Relaxed surfaces of GeS2 (Cmcm)

Miller indices refer to the conventional cell with roughly a = 7.0 Å, b = 10.2 Å, c = 7.2 Å. A slab's termination, or an adsorbate's site, needn't be the most stable one. Unless it was free, the lattice is the bulk crystal's, which may come from another functional.

A (001) slab (16 Ge and 32 S atoms), relaxed in r2SCAN with the first 18 atoms held:
48
Lattice="6.7883 0 0 0 9.8532 0 0 0 28.4323" pbc="T T F"
S 0 2.338 12.293
S 3.394 7.265 12.293
Ge 0 0 12.4
Ge 3.394 4.927 12.4
S 3.394 2.589 12.506
S 0 7.515 12.506
S 1.719 0.048 14.216
S 5.069 0.048 14.216
Ge 0 3.372 14.216
S 1.675 4.975 14.216
S 5.114 4.975 14.216
Ge 3.394 8.299 14.216
S 3.394 2.589 15.926
S 0 7.515 15.926
Ge 0 0 16.033
Ge 3.394 4.927 16.033
S 0 2.338 16.139
S 3.394 7.265 16.139
Ge 1.319 6.531 6.654
S 4.435 9.678 6.955
S 0.633 4.371 7.273
S 3.325 6.311 7.822
S 3.572 2.625 8.593
Ge 2.35 4.534 8.615
Ge 5.676 9.481 8.573
S 6.648 7.419 8.697
S 0.601 1.094 8.804
S 1.601 0.097 10.293
Ge 3.395 1.646 10.546
S 1.507 4.809 10.726
S 4.988 4.86 10.671
Ge 6.573 6.379 10.664
S 4.835 9.735 10.742
S 5.348 4.809 17.691
S 1.888 9.735 17.706
Ge 3.61 1.453 17.768
S 5.195 9.787 17.761
Ge 6.788 6.572 17.886
S 1.793 5.023 18.139
S 2.793 6.021 19.628
S 3.535 2.492 19.736
S 6.61 7.552 19.839
Ge 1.045 9.461 19.818
Ge 4.507 4.555 19.859
S 0.069 1.384 20.61
S 2.761 9.298 21.16
S 5.747 4.751 21.477
Ge 2.075 1.604 21.779
